Relaxed structures from a DFT study of interstitial O in amorphous In-Ga-Zn oxide (In:Ga:Zn = 2:3:1)

They can include metastable forms and reference structures, such as a clean host or a free molecule. Learned potentials proposed many of the starting structures, and made any amorphous part.

A periodic cell (Ga36In24O103Zn12), relaxed in r2SCAN:
175
Lattice="13.1329 0 0 0 13.1329 0 0 0 13.1329" pbc="T T T"
O 3.839 2.006 0.277
O 9.625 3.744 0.316
Ga 5.028 9.309 0.349
Ga 9.975 1.867 0.481
In 7.452 3.671 0.547
O 12.53 9.129 0.506
Ga 3.929 12.283 0.535
O 0.49 0.047 0.625
In 7.498 7.156 0.552
O 10.27 11.532 0.66
Ga 7.077 0.014 0.863
Ga 12.793 1.613 0.926
O 3.619 5.133 0.97
O 11.779 5.374 0.984
In 8.264 10.297 1.032
Zn 2.721 6.826 1.141
O 8.221 1.503 1.183
In 12.608 7.283 1.198
O 4.866 10.945 1.323
O 0.752 3.011 1.407
O 6.549 8.874 1.36
O 2.045 10.679 1.356
O 9.265 6.693 1.607
O 3.803 8.409 1.645
O 11.156 0.98 1.719
Ga 9.995 4.966 1.795
O 5.824 3.199 1.86
O 3.323 0.044 2.027
Ga 4.401 1.645 2.002
O 6.137 6.326 2.144
O 7.503 11.85 2.132
O 1.025 6.269 2.197
Ga 11.03 12.238 2.185
O 5.937 0.659 2.435
In 1.315 12.394 2.429
O 8.305 4.251 2.533
Zn 13.043 4.495 2.488
Ga 2.901 9.72 2.656
In 4.587 4.706 2.786
O 9.357 9.833 2.756
O 12.53 11.299 2.758
Zn 5.351 7.967 2.914
Zn 9.846 8.025 3.009
In 7.261 2.25 3.188
O 3.546 2.766 3.207
O 11.858 8.045 3.208
In 5.632 11.709 3.195
O 11.113 4.812 3.322
O 1.427 8.857 3.47
O 9.894 12.42 3.648
O 0.855 0.88 3.706
In 7.528 5.882 3.697
Ga 1.845 2.39 3.812
O 3.414 6.348 3.808
Ga 1.699 7.024 3.767
Ga 12.814 9.692 3.761
O 4.153 10.221 3.867
O 1.017 3.97 4.003
Ga 8.798 10.899 4.14
O 8.909 2.119 4.347
O 8.804 7.312 4.445
O 1.866 11.693 4.444
O 5.801 4.903 4.452
Zn 11.855 6.53 4.466
O 6.973 10.646 4.531
Ga 10.105 0.812 4.652
O 5.727 7.845 4.81
O 11.476 2.104 4.902
O 4.719 12.607 4.892
O 6.161 2.374 5.015
In 10.197 3.803 4.971
O 0.59 6.482 5.09
Ga 3.457 11.32 5.368
Ga 1.378 0.066 5.474
O 8.322 4.742 5.491
O 12.595 10.084 5.497
In 4.546 1.343 5.617
O 2.461 1.716 5.617
Ga 1.101 4.805 5.628
In 4.556 6.168 5.627
Ga 5.985 9.484 5.601
O 9.649 10.598 5.754
O 11.078 5.621 5.931
Ga 6.754 3.832 6.018
Zn 9.285 6.422 6.097
In 11.509 11.554 6.336
O 10.389 0.186 6.375
O 2.769 4.609 6.427
O 4.39 10.086 6.442
O 13.053 0.263 6.573
Ga 11.596 1.717 6.718
Zn 8.833 9.274 6.71
O 0.191 3.639 6.771
O 2.563 12.275 6.896
O 5.709 5.021 6.992
O 3.541 7.205 7.093
Zn 1.933 2.776 7.228
O 10.456 3.35 7.18
O 6.964 9.348 7.172
O 7.481 2.633 7.429
O 9.386 7.699 7.469
Ga 3.659 8.926 7.619
O 4.775 1.297 7.691
In 12.009 4.963 7.761
O 0.598 6.343 7.91
Zn 1.422 11.119 8.033
O 1.903 9.275 8.054
Ga 8.968 3.398 8.249
In 2.641 5.698 8.279
O 12.578 11.484 8.32
O 11.771 1.502 8.512
Ga 13.063 0.204 8.628
Ga 6.259 1.864 8.624
O 8.361 5.09 8.632
O 1.501 1.376 8.683
Ga 0.808 7.971 8.72
In 3.434 0.21 8.893
In 6.305 5.498 8.889
Ga 6.603 8.981 8.927
Ga 9.063 6.77 9.003
O 10.89 6.045 9.091
O 4.752 8.919 9.124
O 2.584 3.739 9.15
O 7.207 7.316 9.425
O 5.931 3.493 9.498
O 12.998 3.933 9.599
O 12.537 8.706 9.625
O 4.36 5.832 9.653
O 4.697 11.862 9.766
O 2.007 12.004 9.755
O 6.968 0.624 9.884
O 9.224 2.567 9.878
Ga 1.274 2.716 10.014
O 1.935 7.006 10.039
O 7.546 10.144 10.049
Ga 4.209 3.662 10.082
Zn 12.197 10.671 10.068
Ga 11.466 7.339 10.234
O 4.137 1.722 10.419
O 11.783 3.732 10.379
O 9.72 7.873 10.41
O 12.502 0.15 10.494
In 11.11 1.71 10.501
In 3.891 7.799 10.661
Ga 3.443 10.979 10.811
Ga 8.006 1.708 10.939
Ga 8.95 9.401 11.026
In 6.352 11.723 11.001
O 2.571 9.405 11.135
O 10.363 10.655 11.089
Ga 1.039 6.453 11.548
O 1.401 1.986 11.649
O 12.315 6.542 11.639
In 1.026 12.935 11.709
O 4.084 4.149 11.828
O 5.058 10.146 11.834
O 0.021 10.979 11.759
O 9.53 0.987 11.89
Ga 5.017 1.672 12.025
Zn 9.626 12.205 12.022
O 6.762 2.418 12.093
O 1.076 4.719 12.1
O 2.885 12.101 12.217
In 12.106 4.409 12.34
O 4.758 7.347 12.467
O 7.774 11.914 12.551
O 11.707 2.319 12.684
O 6.781 5.418 12.713
Ga 4.92 5.511 12.738
O 8.528 8.836 12.717
O 5.503 0.008 12.801
In 1.293 9.664 12.787
Zn 11.554 10.481 12.824
O 1.502 7.528 12.957
In 2.357 3.409 13.077

A periodic cell (Ga36In24O103Zn12), relaxed in HSE06:
175
Lattice="13.1329 0 0 0 13.1329 0 0 0 13.1329" pbc="T T T"
O 3.863 2.038 0.278
O 9.608 3.734 0.331
Ga 5.02 9.318 0.355
Ga 9.964 1.867 0.478
O 12.521 9.092 0.465
Ga 3.936 12.298 0.531
O 0.494 0.063 0.628
In 7.453 3.676 0.556
In 7.51 7.159 0.567
O 10.268 11.517 0.665
Ga 7.069 0.018 0.862
Ga 12.781 1.619 0.908
O 3.639 5.145 0.976
O 11.782 5.387 0.968
In 8.258 10.299 1.034
Zn 2.722 6.83 1.133
O 8.212 1.496 1.179
In 12.609 7.282 1.222
O 0.719 3.042 1.344
O 6.546 8.876 1.34
O 4.834 10.948 1.337
O 2.014 10.672 1.36
O 9.28 6.69 1.584
O 3.805 8.415 1.649
O 11.15 0.97 1.698
Ga 10.002 4.965 1.785
O 5.842 3.209 1.875
O 3.311 0.063 2.006
Ga 4.4 1.651 2.002
O 7.471 11.841 2.109
O 1.027 6.284 2.206
O 6.159 6.34 2.159
Ga 11.024 12.238 2.183
O 5.929 0.664 2.445
In 1.316 12.406 2.426
O 8.317 4.249 2.533
Zn 13.058 4.487 2.489
Ga 2.902 9.732 2.647
In 4.593 4.711 2.788
O 9.321 9.825 2.764
O 12.526 11.302 2.75
Zn 5.365 7.974 2.916
Zn 9.843 8.023 2.995
In 7.246 2.246 3.194
O 3.542 2.789 3.177
O 11.86 8.052 3.209
In 5.631 11.709 3.196
O 11.117 4.797 3.311
O 1.435 8.863 3.476
O 9.883 12.413 3.644
O 0.885 0.888 3.712
In 7.538 5.851 3.691
O 3.417 6.346 3.821
Ga 1.709 7.034 3.773
Ga 12.825 9.702 3.763
Ga 1.882 2.388 3.851
O 4.149 10.234 3.862
O 1.029 3.955 4.007
Ga 8.805 10.887 4.161
O 8.889 2.107 4.341
O 5.8 4.918 4.447
O 8.811 7.272 4.416
O 1.866 11.701 4.431
Zn 11.867 6.517 4.46
O 6.976 10.666 4.544
Ga 10.077 0.8 4.655
O 5.722 7.876 4.82
O 11.443 2.089 4.91
O 4.722 12.598 4.892
O 6.134 2.388 5.019
In 10.195 3.794 4.963
O 0.598 6.473 5.083
Ga 3.449 11.319 5.36
Ga 1.381 0.063 5.477
O 8.326 4.721 5.487
O 12.591 10.105 5.489
O 2.496 1.707 5.623
Ga 1.112 4.803 5.624
In 4.58 6.196 5.621
Ga 5.981 9.509 5.613
In 4.574 1.306 5.659
O 9.66 10.589 5.769
O 11.078 5.604 5.921
Ga 6.755 3.833 6.02
Zn 9.295 6.421 6.078
O 10.38 0.162 6.367
O 2.764 4.602 6.439
O 4.372 10.079 6.437
In 11.515 11.552 6.351
O 13.05 0.266 6.572
Ga 11.564 1.695 6.721
O 0.195 3.651 6.765
Zn 8.821 9.296 6.755
O 2.556 12.271 6.879
O 5.73 5.048 6.977
O 3.544 7.199 7.088
Zn 1.93 2.779 7.225
O 10.449 3.342 7.178
O 6.951 9.386 7.19
O 7.472 2.635 7.436
O 9.354 7.689 7.46
Ga 3.652 8.917 7.616
O 4.788 1.263 7.716
In 12.012 4.959 7.746
O 0.604 6.336 7.915
Zn 1.436 11.121 8.037
O 1.901 9.268 8.053
Ga 8.965 3.397 8.25
In 2.641 5.694 8.27
O 12.586 11.495 8.33
O 11.738 1.473 8.51
Ga 13.062 0.215 8.631
Ga 6.263 1.864 8.639
O 1.505 1.377 8.683
O 8.351 5.079 8.654
Ga 0.806 7.966 8.713
In 3.442 0.219 8.932
In 6.297 5.495 8.879
Ga 6.591 8.975 8.935
Ga 9.054 6.759 8.993
O 10.886 6.037 9.062
O 4.74 8.909 9.125
O 2.584 3.743 9.157
O 7.195 7.307 9.404
O 5.914 3.5 9.482
O 12.981 3.896 9.589
O 4.353 5.832 9.637
O 12.525 8.684 9.61
O 4.704 11.871 9.793
O 2.027 12.008 9.755
O 6.975 0.633 9.893
O 9.227 2.559 9.873
Ga 1.279 2.716 10.013
O 1.935 7.017 10.034
Ga 4.204 3.678 10.086
O 7.541 10.123 10.063
Zn 12.197 10.647 10.065
Ga 11.459 7.313 10.22
O 4.148 1.733 10.429
O 11.823 3.716 10.403
O 9.715 7.856 10.401
O 12.531 0.194 10.499
In 11.109 1.72 10.499
In 3.873 7.797 10.655
Ga 3.446 10.986 10.832
Ga 8.017 1.709 10.945
Ga 8.953 9.383 11.031
In 6.358 11.707 11.004
O 10.357 10.644 11.087
O 2.581 9.413 11.16
Ga 1.041 6.462 11.542
O 1.419 1.991 11.646
O 12.324 6.513 11.603
In 1.024 12.938 11.719
O 4.09 4.167 11.827
O 0.019 10.982 11.759
O 9.538 0.983 11.885
O 5.057 10.17 11.854
Ga 5.032 1.686 12.029
Zn 9.617 12.196 12.031
O 6.774 2.432 12.092
O 1.107 4.727 12.083
O 2.881 12.117 12.223
In 12.162 4.399 12.354
O 4.739 7.349 12.448
O 7.765 11.916 12.544
O 11.691 2.332 12.682
O 6.78 5.43 12.743
Ga 4.924 5.524 12.741
O 8.531 8.84 12.725
O 5.504 0.023 12.814
In 1.28 9.661 12.788
Zn 11.546 10.466 12.82
O 1.499 7.529 12.952
In 2.366 3.408 13.065

A periodic cell (Ga36In24O103Zn12, charge -1, net moment 1 μB), relaxed in r2SCAN:
175
Lattice="13.1329 0 0 0 13.1329 0 0 0 13.1329" pbc="T T T"
O 9.587 3.705 0.248
O 3.852 1.886 0.288
Ga 5.027 9.357 0.347
Ga 9.968 1.859 0.412
In 7.447 3.66 0.509
In 7.476 7.162 0.489
Ga 3.937 12.345 0.52
O 0.5 0.022 0.631
O 10.337 11.407 0.582
Ga 7.086 0.001 0.813
O 11.802 5.311 0.797
Ga 12.808 1.603 0.858
O 3.593 5.132 0.921
In 12.501 7.322 1
O 12.808 9.39 0.95
In 8.265 10.3 0.971
O 8.224 1.478 1.147
Zn 2.656 6.831 1.064
O 4.901 10.994 1.275
O 0.747 3.007 1.372
O 6.522 8.86 1.364
O 2.098 10.707 1.405
O 11.157 0.95 1.613
O 9.228 6.653 1.56
O 3.777 8.411 1.601
Ga 10.036 4.946 1.661
O 5.803 3.194 1.829
Ga 4.412 1.642 2.033
O 3.352 0.028 2.073
O 0.956 6.299 2.117
O 6.118 6.301 2.09
O 7.498 11.836 2.087
Ga 11.058 12.193 2.082
O 5.954 0.656 2.425
Zn 13.039 4.529 2.404
O 8.317 4.208 2.478
In 1.323 12.396 2.45
In 4.566 4.718 2.745
Ga 2.885 9.681 2.685
O 9.318 9.789 2.698
O 12.531 11.346 2.824
Zn 5.369 7.96 2.855
Zn 9.816 7.986 2.969
In 7.275 2.245 3.147
O 11.812 8 3.148
O 3.501 2.793 3.174
O 11.106 4.817 3.231
In 5.615 11.726 3.169
O 1.423 8.824 3.491
O 9.879 12.403 3.521
In 7.542 5.834 3.612
O 0.861 0.886 3.711
Ga 1.635 6.971 3.718
Ga 12.78 9.64 3.68
Ga 1.814 2.419 3.829
O 3.356 6.292 3.786
O 4.156 10.235 3.853
O 0.922 3.966 4.022
Ga 8.779 10.895 4.061
O 8.922 2.093 4.301
O 5.793 4.91 4.405
Zn 11.817 6.517 4.428
O 8.765 7.283 4.41
Ga 10.131 0.781 4.535
O 6.951 10.647 4.484
O 1.859 11.698 4.47
O 5.667 7.853 4.759
O 11.479 2.093 4.857
In 10.208 3.789 4.909
O 4.718 12.61 4.9
O 6.136 2.369 4.968
O 0.548 6.465 5.078
O 8.309 4.698 5.426
O 12.557 10.003 5.432
Ga 3.45 11.33 5.374
Ga 1.372 0.077 5.482
Ga 5.942 9.49 5.545
In 4.526 1.348 5.621
O 2.438 1.733 5.632
In 4.542 6.175 5.577
Ga 0.986 4.784 5.672
O 9.631 10.559 5.667
O 11.06 5.584 5.907
Ga 6.732 3.821 5.975
Zn 9.242 6.368 6.062
O 10.384 0.119 6.24
In 11.508 11.498 6.268
O 4.344 10.055 6.424
O 2.662 4.548 6.463
O 13.037 0.263 6.559
Zn 8.825 9.216 6.612
Ga 11.537 1.672 6.674
O 0.088 3.642 6.874
O 5.663 4.997 6.943
O 2.554 12.28 6.919
O 3.52 7.155 7.076
O 6.953 9.324 7.091
O 10.426 3.321 7.15
Zn 1.852 2.762 7.28
O 7.449 2.613 7.401
O 9.398 7.665 7.411
Ga 3.587 8.885 7.582
O 4.75 1.282 7.683
In 11.896 4.979 7.849
O 0.531 6.282 7.951
O 1.831 9.225 8.019
Zn 1.415 11.092 8.047
Ga 8.933 3.389 8.207
In 2.599 5.666 8.278
O 12.57 11.441 8.288
O 11.568 1.306 8.447
O 8.333 5.102 8.498
Ga 12.998 0.168 8.604
Ga 6.23 1.855 8.619
O 1.417 1.374 8.713
Ga 0.717 7.934 8.734
In 6.281 5.482 8.837
Ga 6.588 8.981 8.85
In 3.393 0.218 8.9
Ga 9.082 6.757 8.966
O 4.73 8.912 9.056
O 10.836 6.027 9.246
O 2.458 3.74 9.251
O 7.168 7.306 9.344
O 5.89 3.49 9.45
O 4.338 5.75 9.664
O 12.476 8.665 9.661
O 7.027 0.637 9.835
O 4.703 11.883 9.764
O 2.018 11.966 9.764
O 9.275 2.681 9.888
O 2.008 7.044 9.96
O 7.504 10.168 9.96
Zn 12.157 10.623 10.048
Ga 1.139 2.683 10.107
O 12.564 3.442 10.13
Ga 4.161 3.658 10.063
O 4.163 1.699 10.379
In 11.188 1.812 10.434
O 9.622 7.893 10.36
O 12.514 0.158 10.477
Ga 11.395 7.422 10.554
In 3.943 7.812 10.623
Ga 3.471 10.97 10.799
Ga 8.072 1.711 10.894
Ga 8.901 9.438 10.961
O 10.317 10.668 10.986
In 6.375 11.744 10.973
O 2.608 9.394 11.136
O 12.527 6.191 11.266
Ga 1.18 6.419 11.472
O 1.481 1.893 11.707
In 0.997 12.87 11.701
O 9.588 0.985 11.826
O 5.093 10.112 11.798
O 13.108 10.899 11.757
O 4.268 3.957 11.868
Ga 5.04 1.74 11.998
O 6.814 2.403 12.048
O 1.328 4.686 12.03
Zn 9.718 12.201 11.993
In 12.337 4.309 12.134
O 2.854 12.014 12.249
O 4.709 7.279 12.434
O 11.346 8.209 12.496
O 7.822 11.937 12.505
O 11.732 2.341 12.609
O 8.344 8.874 12.617
O 5.52 0.017 12.745
O 6.791 5.41 12.671
Ga 4.929 5.463 12.706
In 1.375 9.74 12.795
Zn 11.511 10.12 12.786
O 1.392 7.558 12.892
In 2.419 3.325 13.107

A periodic cell (Ga36In24O103Zn12, charge -1, net moment 1 μB), relaxed in HSE06:
175
Lattice="13.1329 0 0 0 13.1329 0 0 0 13.1329" pbc="T T T"
O 9.566 3.705 0.237
O 3.9 1.99 0.265
Ga 5.034 9.334 0.344
Ga 9.951 1.863 0.394
In 7.434 3.651 0.507
In 7.485 7.149 0.484
O 0.482 0.038 0.615
O 10.329 11.466 0.608
Ga 3.911 12.278 0.55
Ga 12.805 1.629 0.814
O 11.808 5.308 0.815
Ga 7.084 13.121 0.809
O 3.609 5.156 0.944
In 8.281 10.288 0.962
O 8.212 1.471 1.127
Zn 2.649 6.835 1.081
In 12.527 7.324 1.1
O 12.933 9.376 1.089
O 0.754 3.016 1.326
O 6.538 8.846 1.34
O 4.916 10.969 1.3
O 2.169 10.764 1.394
O 11.155 0.997 1.597
O 9.194 6.607 1.572
O 3.782 8.417 1.606
Ga 10.044 4.926 1.656
O 5.827 3.2 1.848
O 3.331 0.075 2.024
Ga 4.42 1.652 2
O 6.132 6.302 2.092
O 7.494 11.82 2.062
Ga 11.045 12.272 2.102
O 0.973 6.302 2.16
O 5.951 0.654 2.426
Zn 13.059 4.505 2.395
In 1.318 12.427 2.439
O 8.332 4.165 2.48
Ga 2.912 9.707 2.683
O 9.306 9.781 2.694
In 4.577 4.717 2.753
Zn 5.4 7.963 2.848
O 12.524 11.424 2.814
Zn 9.815 7.974 2.934
In 7.26 2.233 3.151
O 3.523 2.8 3.153
O 11.106 4.778 3.226
O 11.805 7.988 3.168
In 5.649 11.726 3.174
O 1.458 8.841 3.491
O 9.858 12.407 3.541
In 7.569 5.798 3.574
Ga 12.792 9.664 3.578
O 0.886 0.899 3.716
Ga 1.665 6.996 3.747
Ga 1.864 2.408 3.836
O 3.372 6.291 3.814
O 4.18 10.253 3.856
O 0.956 3.944 4.007
Ga 8.807 10.869 4.077
O 8.876 2.065 4.334
O 5.812 4.934 4.396
Zn 11.85 6.493 4.418
O 8.761 7.256 4.368
O 1.89 11.722 4.448
O 6.979 10.669 4.503
Ga 10.075 0.757 4.593
O 5.678 7.896 4.759
O 11.43 2.062 4.871
In 10.187 3.764 4.889
O 4.747 12.605 4.902
O 6.111 2.392 4.973
O 0.572 6.441 5.083
O 12.561 10.029 5.34
O 8.319 4.688 5.425
Ga 3.463 11.34 5.366
Ga 1.384 0.077 5.475
In 4.554 1.322 5.648
O 2.475 1.718 5.629
Ga 1.032 4.758 5.645
In 4.596 6.226 5.564
Ga 5.95 9.523 5.553
O 9.653 10.539 5.685
O 11.047 5.566 5.871
Ga 6.735 3.835 5.968
Zn 9.254 6.387 6.018
O 10.397 0.08 6.273
In 11.537 11.474 6.257
O 4.345 10.059 6.422
O 2.662 4.512 6.493
O 13.049 0.254 6.558
Ga 11.538 1.642 6.676
Zn 8.809 9.246 6.667
O 0.1 3.618 6.827
O 5.69 5.039 6.92
O 2.561 12.276 6.909
O 3.498 7.152 7.043
O 10.416 3.308 7.144
O 6.939 9.352 7.115
Zn 1.856 2.741 7.28
O 7.435 2.625 7.41
O 9.356 7.65 7.409
Ga 3.601 8.874 7.567
O 4.753 1.253 7.701
In 11.903 4.937 7.739
O 0.522 6.266 7.956
O 1.849 9.227 8
Zn 1.429 11.095 8.044
Ga 8.93 3.384 8.211
In 2.595 5.659 8.266
O 12.584 11.436 8.298
O 11.598 1.321 8.453
Ga 13.005 0.16 8.611
Ga 6.227 1.858 8.623
O 8.284 5.066 8.568
O 1.421 1.369 8.722
Ga 0.748 7.934 8.687
In 6.233 5.471 8.836
In 3.404 0.204 8.919
Ga 8.996 6.735 8.944
Ga 6.566 8.977 8.866
O 10.8 5.948 9.105
O 4.712 8.902 9.062
O 2.434 3.745 9.264
O 7.138 7.292 9.329
O 5.822 3.493 9.423
O 4.306 5.807 9.617
O 12.46 8.645 9.568
O 7.019 0.651 9.836
O 4.716 11.881 9.787
O 2.034 11.96 9.762
O 9.28 2.657 9.88
O 1.957 7.052 9.969
O 7.515 10.12 9.982
Ga 1.113 2.684 10.105
Ga 4.12 3.628 10.079
Zn 12.135 10.605 10.078
O 12.547 3.456 10.151
Ga 11.397 7.296 10.233
O 4.15 1.692 10.403
In 11.193 1.812 10.435
O 9.65 7.826 10.351
O 12.528 0.163 10.483
In 3.899 7.795 10.615
Ga 3.476 10.972 10.82
Ga 8.077 1.702 10.897
Ga 8.945 9.394 10.962
O 10.308 10.656 10.952
In 6.384 11.694 10.982
O 2.617 9.398 11.178
O 12.415 6.303 11.34
Ga 1.101 6.454 11.476
O 1.474 1.905 11.703
In 1.002 12.869 11.706
O 9.59 0.972 11.818
O 4.157 4.09 11.83
O 5.087 10.14 11.822
O 13.118 10.871 11.788
Ga 5.055 1.662 11.997
O 6.8 2.405 12.032
O 1.249 4.726 12.039
Zn 9.715 12.173 11.978
In 12.291 4.345 12.135
O 2.866 12.055 12.232
O 4.723 7.318 12.414
O 7.819 11.926 12.492
O 11.711 2.367 12.587
O 8.355 8.856 12.611
O 6.771 5.406 12.689
Ga 4.913 5.503 12.717
In 1.387 9.72 12.843
O 5.512 13.123 12.775
O 1.393 7.55 12.901
O 11.245 8.324 12.895
Zn 11.614 10.22 12.977
In 2.41 3.361 13.062

A periodic cell (Ga36In24O103Zn12, charge -1, net moment 1 μB), relaxed in HSE06:
175
Lattice="13.1329 0 0 0 13.1329 0 0 0 13.1329" pbc="T T T"
O 9.565 3.713 0.233
O 3.887 1.976 0.28
Ga 5.022 9.346 0.343
Ga 9.944 1.876 0.385
In 7.434 3.662 0.503
In 7.507 7.153 0.481
O 0.508 0.068 0.614
O 10.339 11.437 0.598
Ga 3.921 12.301 0.56
Ga 12.802 1.642 0.797
O 11.794 5.345 0.78
Ga 7.083 13.13 0.811
O 3.609 5.164 0.936
In 8.265 10.299 0.963
O 8.21 1.479 1.129
Zn 2.635 6.837 1.087
In 12.515 7.307 1.102
O 12.887 9.344 1.229
O 0.724 3.05 1.301
O 6.547 8.848 1.302
O 4.921 10.98 1.302
O 2.171 10.777 1.429
O 9.236 6.628 1.532
O 11.148 1.012 1.575
O 3.784 8.424 1.598
Ga 10.048 4.93 1.65
O 5.827 3.206 1.846
Ga 4.424 1.661 2.015
O 3.348 0.076 2.05
O 6.143 6.309 2.088
O 7.495 11.831 2.067
Ga 11.04 12.297 2.078
O 0.977 6.281 2.166
O 5.956 0.662 2.434
Zn 13.057 4.502 2.423
O 8.33 4.183 2.469
In 1.327 12.461 2.454
In 4.572 4.724 2.748
Ga 2.923 9.705 2.702
O 9.305 9.772 2.686
Zn 5.401 7.959 2.841
O 12.534 11.501 2.77
Zn 9.793 7.963 2.957
In 7.27 2.239 3.148
O 11.77 7.912 3.128
O 3.526 2.814 3.159
O 11.116 4.745 3.207
In 5.649 11.735 3.182
Ga 12.789 9.653 3.37
O 1.477 8.822 3.474
O 9.853 12.409 3.519
In 7.55 5.785 3.589
O 0.907 0.923 3.743
Ga 1.669 6.988 3.749
O 3.378 6.286 3.81
Ga 1.886 2.426 3.884
O 4.195 10.256 3.866
O 0.96 3.951 4.035
Ga 8.807 10.867 4.066
O 8.893 2.066 4.32
O 5.803 4.921 4.396
O 8.735 7.245 4.372
Zn 11.859 6.512 4.451
O 6.977 10.656 4.492
O 1.902 11.737 4.466
Ga 10.085 0.751 4.581
O 5.668 7.886 4.755
O 11.44 2.055 4.879
In 10.208 3.759 4.894
O 4.759 12.602 4.92
O 6.127 2.383 4.975
O 0.581 6.455 5.098
O 12.504 9.998 5.154
O 8.326 4.67 5.421
Ga 3.468 11.344 5.382
Ga 1.399 0.088 5.494
Ga 5.937 9.517 5.544
In 4.587 6.207 5.57
In 4.576 1.317 5.668
O 2.498 1.727 5.658
Ga 1.027 4.774 5.673
O 9.641 10.536 5.676
O 11.057 5.557 5.88
Ga 6.747 3.819 5.978
Zn 9.254 6.37 6.012
O 10.422 0.046 6.246
In 11.56 11.429 6.175
O 4.334 10.049 6.425
O 2.673 4.53 6.495
O 13.059 0.255 6.564
Ga 11.532 1.615 6.681
Zn 8.791 9.247 6.659
O 0.111 3.643 6.863
O 5.695 5.023 6.92
O 2.569 12.277 6.935
O 3.516 7.147 7.057
O 6.924 9.363 7.112
O 10.428 3.3 7.156
Zn 1.865 2.755 7.299
O 7.443 2.611 7.417
O 9.349 7.648 7.382
Ga 3.585 8.871 7.572
O 4.761 1.243 7.717
In 11.9 4.949 7.788
O 0.528 6.274 7.971
O 1.834 9.216 8.016
Zn 1.437 11.088 8.066
Ga 8.937 3.379 8.215
In 2.594 5.667 8.276
O 12.591 11.411 8.276
O 11.581 1.287 8.457
Ga 12.997 0.135 8.601
Ga 6.231 1.852 8.635
O 8.293 5.066 8.552
O 1.418 1.353 8.728
Ga 0.722 7.934 8.723
In 6.239 5.467 8.833
In 3.396 0.201 8.933
Ga 9.01 6.74 8.924
Ga 6.551 8.977 8.861
O 10.806 5.994 9.144
O 4.696 8.912 9.068
O 2.439 3.737 9.257
O 7.125 7.291 9.303
O 5.836 3.489 9.43
O 4.306 5.782 9.63
O 12.455 8.654 9.622
O 7.021 0.642 9.85
O 2.023 11.948 9.791
O 4.695 11.88 9.802
O 9.284 2.652 9.885
O 1.974 7.067 9.981
O 7.478 10.124 9.995
Ga 1.121 2.673 10.099
O 12.555 3.442 10.138
Ga 4.128 3.642 10.076
Zn 12.124 10.618 10.09
O 9.596 7.86 10.311
O 4.149 1.698 10.405
In 11.198 1.799 10.433
Ga 11.356 7.351 10.357
O 12.522 0.124 10.483
In 3.9 7.812 10.623
Ga 3.465 10.968 10.85
Ga 8.079 1.703 10.902
Ga 8.931 9.427 10.944
O 10.284 10.694 10.901
In 6.374 11.719 10.983
O 12.46 6.255 11.286
O 2.613 9.397 11.253
Ga 1.123 6.46 11.481
O 1.467 1.908 11.705
In 1.001 12.864 11.712
O 9.588 0.97 11.824
O 4.196 4.053 11.844
O 5.091 10.143 11.823
O 13.098 10.842 11.849
Ga 5.049 1.692 12.004
O 6.804 2.411 12.035
O 1.286 4.735 12.04
Zn 9.718 12.171 11.977
In 12.325 4.337 12.128
O 2.864 12.063 12.255
O 4.705 7.309 12.414
O 11.291 8.266 12.484
O 7.815 11.924 12.499
O 11.708 2.374 12.568
O 8.486 8.851 12.64
O 6.777 5.42 12.684
Ga 4.918 5.499 12.71
O 5.514 0.009 12.777
O 1.323 7.563 12.93
In 1.373 9.729 12.923
Zn 11.619 10.17 13.026
In 2.413 3.357 13.07
